Relaxed point defects in AcSCl (F-43m)

Each is one defect in a periodic cell, named by the atoms that it adds and removes. Nearby atoms may have rearranged, and its site needn't be the most stable one. Unless it was free, the lattice is the bulk crystal's, which may come from another functional.

One S vacancy (Ac16Cl16S15, charge +2), loosely relaxed in r2SCAN+rVV10:
47
Lattice="-7.0272 7.0272 -7.0272 7.0272 7.0272 -7.0272 -7.0272 -7.0272 -7.0272" pbc="T T T"
Cl -5.267 8.785 -16.239
Cl -8.614 5.437 -15.981
S -8.717 1.849 -15.877
S -5.173 5.206 -15.75
Cl -12.297 1.755 -15.396
Ac -6.963 7.09 -14.087
Ac -7.055 0.064 -13.994
Ac -3.483 3.45 -13.996
S -8.718 5.332 -12.395
Cl -12.297 -1.337 -12.303
Cl -9.225 1.757 -12.301
S -5.267 1.757 -12.303
Cl -1.316 1.757 -12.302
Cl -5.269 5.271 -12.302
Cl -1.755 8.784 -12.302
S -8.717 -1.82 -12.209
S -1.821 5.333 -12.208
Ac -3.483 0.062 -10.608
Ac -7.054 3.447 -10.61
Ac 0.063 10.568 -10.606
Ac -3.574 7.09 -10.518
Ac -10.302 -0.242 -10.306
Ac -0.237 3.751 -10.307
S -5.173 -1.691 -8.852
S -5.367 5.206 -8.854
Cl -5.269 1.757 -8.787
Cl 1.758 8.784 -8.789
S -8.718 1.664 -8.726
S -1.821 1.85 -8.726
S 1.661 5.335 -8.724
Cl -8.614 -1.924 -8.621
Cl -1.924 5.437 -8.622
Ac -3.276 -3.275 -7.273
Ac 3.451 3.451 -7.057
Ac -6.964 -0.028 -6.97
Ac -3.574 3.541 -6.97
S 5.207 5.208 -5.369
Cl -5.268 -2.177 -5.274
S -5.27 1.758 -5.276
Cl -1.755 1.756 -5.275
S 1.757 1.756 -5.273
Cl 1.758 5.269 -5.275
Ac -3.576 -0.025 -3.58
Ac 0.063 3.454 -3.489
Cl -1.924 -1.924 -1.928
S -1.82 1.662 -1.824
Ac -0.235 -0.236 -0.241

One S vacancy (Ac16Cl16S15), loosely relaxed in r2SCAN+rVV10:
47
Lattice="-7.0272 7.0272 -7.0272 7.0272 7.0272 -7.0272 -7.0272 -7.0272 -7.0272" pbc="T T T"
Cl -5.269 8.784 -15.864
S -8.775 1.775 -15.823
S -5.249 5.265 -15.811
Ac -7.034 0.005 -14.053
Ac -10.543 3.505 -14.053
Ac -3.506 3.509 -14.053
Ac -3.518 10.534 -14.071
S -8.775 -1.763 -12.283
Cl -12.296 -1.713 -12.302
Cl -8.824 1.757 -12.302
S -5.27 1.757 -12.301
Cl -1.716 1.757 -12.302
S -8.776 5.277 -12.321
Cl -5.269 5.271 -12.302
S -1.762 5.277 -12.283
Cl -1.755 8.784 -12.302
Ac -10.544 0.007 -10.554
Ac 0.004 3.505 -10.552
Ac 0.007 10.552 -10.552
Ac -3.506 0.005 -10.55
Ac -7.034 3.51 -10.55
Ac -3.519 7.034 -10.534
Cl -8.771 -1.772 -8.774
S -5.25 -1.751 -8.794
Cl -1.744 -1.742 -8.804
S -8.775 1.737 -8.782
Cl -5.269 1.757 -8.786
S -1.763 1.775 -8.782
Cl -8.795 5.255 -8.802
S -5.288 5.265 -8.793
Cl -1.767 5.284 -8.774
S 1.737 5.276 -8.783
Cl 1.758 8.783 -8.789
Cl -5.269 -5.27 -8.743
Ac -7.021 -7.02 -7.024
Ac -7.02 -0.012 -7.024
Ac 0.008 0.007 -7.043
Ac -3.518 3.525 -7.024
Cl -5.269 -1.806 -5.275
S -5.269 1.756 -5.274
Cl -1.756 1.756 -5.275
S 1.759 1.758 -5.275
Cl 1.758 5.269 -5.275
S 5.265 5.265 -5.292
Ac -3.517 -0.013 -3.524
Ac 0.007 3.506 -3.507
S -1.763 1.74 -1.767

One S vacancy (Ac16Cl16S15, charge +1, atomic moments summing to 0.2 μB), loosely relaxed in r2SCAN+rVV10:
47
Lattice="-7.0272 7.0272 -7.0272 7.0272 7.0272 -7.0272 -7.0272 -7.0272 -7.0272" pbc="T T T"
Cl -5.261 8.784 -15.983
Cl -8.703 5.342 -15.891
S -8.745 1.805 -15.849
S -5.209 5.241 -15.791
Cl -12.29 1.755 -15.66
Ac -10.425 3.617 -14.169
Ac -6.987 7.058 -14.075
Ac -3.533 10.509 -14.076
Ac -7.03 0.032 -14.031
Ac -3.491 3.483 -14.032
S -8.745 5.298 -12.355
S -1.777 12.269 -12.355
S -8.746 -1.785 -12.257
Cl -12.289 -1.596 -12.307
Cl -8.939 1.757 -12.305
S -5.26 1.756 -12.307
Cl -1.576 1.756 -12.307
Cl -5.261 5.27 -12.306
S -1.776 5.299 -12.257
S -5.26 8.784 -12.305
Cl -1.746 8.783 -12.306
Ac -3.491 0.032 -10.581
Ac -7.03 3.482 -10.581
Ac 0.039 10.553 -10.579
Ac -3.534 7.057 -10.537
Ac -10.425 -0.106 -10.443
Ac -0.098 3.619 -10.443
Cl -8.844 5.199 -8.864
S -5.209 -1.728 -8.822
S -8.745 1.708 -8.764
Cl -5.261 1.757 -8.792
S -1.776 1.805 -8.764
S -5.311 5.241 -8.821
S 1.716 5.299 -8.763
Cl 1.765 8.783 -8.793
Cl -8.703 -1.828 -8.722
Cl -1.817 5.342 -8.721
Ac -7.124 6.921 -7.142
Ac -6.987 -0.013 -7.006
Ac -3.533 3.525 -7.005
Cl -5.261 -1.92 -5.279
S -5.261 1.756 -5.279
Cl -1.746 1.756 -5.279
Cl 1.766 5.269 -5.28
Ac -3.533 -0.013 -3.553
Ac 0.039 3.483 -3.51
S -1.777 1.707 -1.794
